Relaxed structures: Pm-3m Pd3Sn(100) on Fd-3m C(100)

2 cells of Pd3Sn(100) on 5 of C(100), with [01-1] along [01-3]; the film is strained by −0.4% and −0.4% in the plane and +0.5% along its normal. The learned potential PET-MAD placed the film on the substrate, for up to three pairs of terminations. DFT then relaxed up to 6 Å on each side of the interface, with the rest of the substrate held and the rest of the film rigid, and the same atoms of each slab alone.

The interface (80 C, 10 H, 18 Pd and 6 Sn atoms), relaxed in r2SCAN+rVV10:
114
Lattice="2.5165 5.0329 0 -5.0329 2.5165 0 0 0 40.32" pbc="T T F"
H -0.246 1.26 7.066
H -2.762 3.776 7.066
H -0.246 3.776 7.066
H -2.762 6.292 7.066
H -0.246 6.293 7.066
H -1.362 1.256 7.831
H -3.878 3.772 7.831
H -1.362 3.772 7.831
H 1.154 3.772 7.831
H -1.362 6.288 7.831
C -2.368 1.259 8.083
C 0.148 1.259 8.083
C -2.368 3.776 8.083
C 0.148 3.776 8.083
C -2.368 6.292 8.083
C -2.522 2.517 8.918
C -0.005 2.517 8.918
C -2.522 5.034 8.918
C -0.005 5.033 8.918
C 2.511 5.034 8.918
C -3.776 2.517 9.817
C -1.26 2.517 9.817
C 1.256 2.517 9.817
C -1.26 5.033 9.817
C 1.256 5.033 9.817
C -1.258 1.258 10.7
C -3.774 3.774 10.7
C -1.258 3.775 10.7
C 1.259 3.775 10.7
C -1.258 6.291 10.7
C -2.517 1.258 11.588
C 0 1.258 11.588
C -2.517 3.774 11.588
C 0 3.774 11.588
C -2.517 6.291 11.588
C 0 0 12.474
C -2.517 2.517 12.474
C 0 2.517 12.474
C -2.517 5.033 12.474
C 0 5.033 12.474
C -3.775 2.517 13.364
C -1.258 2.517 13.364
C 1.258 2.517 13.364
C -1.258 5.033 13.364
C 1.258 5.033 13.364
C -1.258 1.258 14.253
C -3.775 3.775 14.253
C -1.258 3.775 14.253
C 1.258 3.775 14.253
C -1.258 6.291 14.253
C -2.516 1.258 15.143
C 0 1.258 15.143
C -2.517 3.775 15.143
C 0 3.775 15.143
C -2.517 6.291 15.143
C 0 0 16.033
C -2.517 2.517 16.033
C 0 2.517 16.033
C -2.517 5.033 16.033
C 0 5.033 16.033
C -3.775 2.517 16.923
C -1.258 2.517 16.923
C 1.258 2.517 16.923
C -1.258 5.033 16.923
C 1.258 5.033 16.923
C -1.25 1.249 17.816
C -3.778 3.784 17.817
C -1.25 3.771 17.802
C 1.259 3.774 17.819
C -1.264 6.295 17.802
C 0.002 3.743 18.714
C -2.51 3.795 18.669
C -2.517 6.323 18.714
C -0.002 6.27 18.667
C 0.002 1.258 18.753
C -2.517 2.515 19.485
C -0.014 4.965 19.566
C -2.499 5.101 19.566
C 0.01 0.025 19.673
C -0.007 2.492 19.674
C -3.683 2.533 20.484
C -1.35 2.498 20.483
C -1.257 5.033 20.461
C 1.196 5.004 20.556
C -3.708 5.057 20.556
C -1.667 3.773 21.248
C -0.846 6.292 21.248
C -1.792 1.244 21.271
C -3.238 3.784 21.271
C 1.259 3.772 21.463
Pd -0.337 3.449 22.889
Pd -2.177 6.612 22.888
Pd -1.722 0.93 23.276
Pd -3.307 4.097 23.275
Pd 1.26 3.774 25.186
Sn -1.255 5.034 25.159
Sn 0.003 1.257 25.28
Pd -2.51 2.517 25.283
Pd -0.618 3.148 27.22
Pd -3.131 4.417 27.225
Pd 0.622 5.649 27.225
Pd -1.891 6.917 27.218
Sn 0.005 1.257 29.19
Pd -2.514 2.517 29.225
Pd 1.261 3.775 29.225
Sn -1.253 5.032 29.19
Pd -0.621 3.146 31.221
Pd -3.136 4.406 31.224
Pd 0.639 5.664 31.224
Pd -1.879 6.921 31.221
Sn 0.009 1.258 33.16
Pd -2.508 2.517 33.194
Pd 1.266 3.776 33.194
Sn -1.249 5.033 33.16

The strained slab of Pm-3m Pd3Sn(100) alone (18 Pd and 6 Sn atoms), relaxed in r2SCAN+rVV10:
24
Lattice="2.5165 5.0329 0 -5.0329 2.5165 0 0 0 23.04" pbc="T T F"
Pd -0.622 3.151 6.568
Pd -3.139 4.41 6.568
Pd 0.636 5.668 6.568
Pd -1.88 6.926 6.568
Sn 0.007 1.264 8.431
Sn -1.251 5.039 8.431
Pd -2.51 2.522 8.53
Pd 1.265 3.781 8.53
Pd -0.623 3.151 10.498
Pd -3.139 4.41 10.498
Pd 0.636 5.668 10.498
Pd -1.881 6.926 10.498
Sn 0.008 1.264 12.448
Sn -1.251 5.038 12.448
Pd -2.511 2.524 12.483
Pd 1.264 3.782 12.483
Pd -0.618 3.153 14.479
Pd -3.133 4.412 14.482
Pd 0.641 5.67 14.482
Pd -1.877 6.927 14.479
Sn 0.011 1.264 16.418
Sn -1.247 5.039 16.418
Pd -2.506 2.524 16.452
Pd 1.269 3.782 16.452

The strained slab of Pm-3m Pd3Sn(100) alone (18 Pd and 6 Sn atoms), relaxed in r2SCAN+rVV10:
24
Lattice="2.5165 5.0329 0 -5.0329 2.5165 0 0 0 23.04" pbc="T T F"
Pd 0.641 1.893 6.545
Pd -0.617 5.666 6.545
Sn -1.875 3.151 6.684
Sn 1.899 4.409 6.684
Pd -1.246 1.263 8.56
Pd -3.763 2.522 8.559
Pd 0.012 3.78 8.561
Pd -2.504 5.038 8.56
Pd 0.641 1.892 10.508
Pd -0.617 5.668 10.508
Sn -1.875 3.151 10.66
Sn 1.899 4.409 10.66
Pd -1.246 1.264 12.556
Pd -3.764 2.521 12.558
Pd 0.011 3.779 12.558
Pd -2.504 5.039 12.556
Pd 0.644 1.893 14.524
Pd -0.615 5.668 14.524
Sn -1.874 3.15 14.598
Sn 1.901 4.408 14.598
Pd -1.242 1.26 16.455
Pd -3.761 2.52 16.454
Pd 0.013 3.778 16.454
Pd -2.5 5.035 16.455
